Relaxed point defects in CuGeAsTe (R3m)

Each is one defect in a periodic cell, named by the atoms that it adds and removes. Nearby atoms may have rearranged, and its site needn't be the most stable one. Unless it was free, the lattice is the bulk crystal's, which may come from another functional.

One interstitial Cu atom (As16Cu17Ge16Te16), relaxed in r2SCAN+rVV10 with the lattice free:
65
Lattice="-8.1764 -4.7207 -6.7179 0 -9.4413 6.7179 -8.1764 4.7207 6.7179" pbc="T T T"
Cu -8.191 -4.735 -6.6
As -8.17 -4.722 -4.18
Ge -6.116 -5.876 -3.353
Ge -8.142 -2.366 -3.353
Cu -10.221 -5.907 -3.325
Te -10.221 -5.907 -0.806
Te -4.167 -2.411 -0.831
Te -8.176 -9.429 -0.741
Te -6.148 -5.916 -0.741
Te -12.249 -2.374 -0.741
Te -8.193 -2.374 -0.741
Cu -6.138 -10.626 0.049
Cu -4.093 -7.083 0.049
Cu -12.266 -0.011 0.049
Cu -8.176 -0.011 0.049
Cu -10.221 -10.571 0.099
Cu -12.236 -7.07 0.061
Cu -8.207 -7.07 0.061
Cu -14.261 -3.574 0.099
Cu -10.221 -3.58 0.061
Cu -6.181 -3.574 0.099
Cu -2.045 -3.53 0.118
Cu -4.075 -0.014 0.118
Ge -2.045 -1.186 0.94
As -10.221 -10.642 2.427
As -6.143 -10.594 2.387
As -12.27 -7.089 2.393
As -8.172 -7.089 2.393
As -4.122 -7.094 2.387
As -14.322 -3.539 2.427
As -10.221 -3.541 2.393
As -6.12 -3.539 2.427
As -12.242 -0.031 2.387
As -8.2 -0.031 2.387
As -2.045 -3.554 2.538
As -4.095 -0.002 2.538
Ge -14.306 -8.265 3.389
Ge -10.221 -8.271 3.359
Ge -6.137 -8.265 3.389
Ge -4.071 -4.756 3.365
Ge -0.018 -4.756 3.365
Ge -12.269 -4.724 3.359
Ge -8.174 -4.724 3.359
Ge -10.221 -1.19 3.389
Ge -6.15 -1.156 3.365
Ge -4.123 2.354 3.365
Te -2.045 -8.177 5.886
Te -8.099 2.31 5.886
Te -14.331 -8.279 6.001
Te -10.221 -8.274 5.963
Te -6.111 -8.279 6.001
Te -12.271 -4.723 5.963
Te -8.171 -4.723 5.963
Te -4.089 -4.708 5.976
Te -10.221 -1.161 6.001
Te -6.118 -1.195 5.976
Cu -10.221 -5.907 6.747
Cu -6.128 -5.905 6.767
Cu -8.173 -2.363 6.767
As -10.221 -5.907 9.083
As -6.122 -5.874 9.105
As -8.143 -2.373 9.105
Ge -12.273 -7.091 10.002
Ge -8.169 -7.091 10.002
Ge -10.221 -3.537 10.002
